Relaxed point defects in NbSb2O5Cl (P-1)

Each is one defect in a periodic cell, named by the atoms that it adds and removes. Nearby atoms may have rearranged, and its site needn't be the most stable one. Unless it was free, the lattice is the bulk crystal's, which may come from another functional.

One O vacancy (Cl12Nb12O59Sb24), relaxed in HSE06:
107
Lattice="8.0564 -3.9853 0.09 -7.8588 -7.6468 0.0289 -1.5536 -4.0874 -18.0761" pbc="T T T"
O -5.445 -12.747 -17.153
O 2.478 -8.976 -17.16
O -5.506 -8.868 -17.196
O -1.517 -8.923 -17.18
O -1.577 -5.038 -17.207
O -1.455 -12.796 -17.143
O -3.597 -6.939 -16.763
Nb -1.73 -10.851 -16.705
O 0.465 -10.875 -16.674
Nb 2.263 -10.906 -16.673
O -7.522 -10.753 -16.728
Nb -5.729 -10.801 -16.709
O -3.526 -10.818 -16.676
O 4.399 -7.052 -16.671
Nb -1.801 -6.968 -16.729
O 0.397 -7.006 -16.705
Nb 2.194 -7.033 -16.698
Nb -1.662 -14.726 -16.633
O -1.59 -7.124 -14.86
O -1.397 -14.79 -14.761
O -1.474 -11.009 -14.818
O 2.519 -10.995 -14.801
O -5.5 -10.925 -14.829
O 2.435 -7.188 -14.831
Sb -4.253 -8.243 -13.855
Sb -0.214 -12.19 -13.782
Sb -4.153 -12.134 -13.835
Sb 3.744 -8.401 -13.808
Sb -0.267 -8.297 -13.845
Sb -0.251 -4.267 -13.766
O -3.774 -10.587 -12.657
O -5.831 -8.595 -12.694
O 0.154 -6.765 -12.664
O -3.842 -6.691 -12.674
O 2.172 -4.925 -12.681
O -1.877 -4.782 -12.689
O -1.769 -12.617 -12.62
O 0.202 -10.646 -12.624
O -1.824 -8.661 -12.642
O 2.178 -8.749 -12.617
O 4.112 -6.857 -12.602
Sb -6.332 -10.285 -11.618
Sb 1.778 -6.504 -11.5
Sb -2.212 -6.374 -11.502
Sb 1.809 -10.366 -11.437
Sb -2.207 -10.234 -11.44
Sb 5.701 -6.53 -11.422
Cl 0.22 -4.876 -10.223
Cl 0.305 -12.734 -10.138
Cl 4.289 -8.855 -10.08
Cl 0.271 -8.834 -10.127
Cl -3.704 -8.749 -10.148
Cl 4.223 -5.039 -10.117
Cl -5.655 -6.865 -7.881
Cl -1.714 -3.036 -7.879
Cl -1.589 -10.8 -7.805
Cl -5.579 -10.738 -7.833
Cl 2.333 -6.97 -7.82
Cl -1.64 -6.906 -7.849
Sb -3.114 -9.276 -6.491
Sb 0.881 -9.333 -6.469
Sb -7.1 -9.222 -6.52
Sb 0.817 -5.452 -6.504
Sb 4.811 -5.506 -6.475
Sb -3.171 -5.394 -6.534
O -3.475 -10.862 -5.294
O 0.522 -10.921 -5.27
O -1.51 -8.959 -5.307
O 2.485 -9.017 -5.284
O -5.495 -8.9 -5.337
O 4.451 -7.098 -5.281
O -3.534 -6.982 -5.336
O 0.455 -7.039 -5.307
O 6.413 -5.192 -5.289
O -1.571 -5.076 -5.347
O 2.42 -5.136 -5.318
O 0.396 -3.155 -5.343
Sb -5.094 -7.357 -4.152
Sb -1.167 -3.534 -4.163
Sb -1.036 -11.293 -4.083
Sb 2.889 -7.476 -4.099
Sb -1.104 -7.418 -4.123
Sb 2.825 -3.593 -4.137
O -3.861 -4.699 -3.161
O -3.788 -8.563 -3.12
O 0.205 -8.624 -3.097
O -7.782 -8.508 -3.144
O 4.136 -4.796 -3.113
O 0.142 -4.74 -3.138
O -5.743 -8.661 -1.259
Nb 0.385 -4.857 -1.264
O 2.181 -4.896 -1.255
Nb -3.611 -4.811 -1.288
O -1.814 -4.844 -1.282
Nb 0.319 -0.98 -1.299
O 2.246 -8.77 -1.21
Nb -3.546 -8.687 -1.246
O -1.749 -8.715 -1.237
Nb 0.449 -8.745 -1.222
Nb 4.381 -4.916 -1.239
O 6.177 -4.946 -1.228
O 0.164 -6.793 -0.771
O 4.161 -6.849 -0.759
O -3.824 -6.741 -0.794
O 4.097 -2.97 -0.789
O 0.104 -2.913 -0.818
O 0.23 -10.669 -0.731
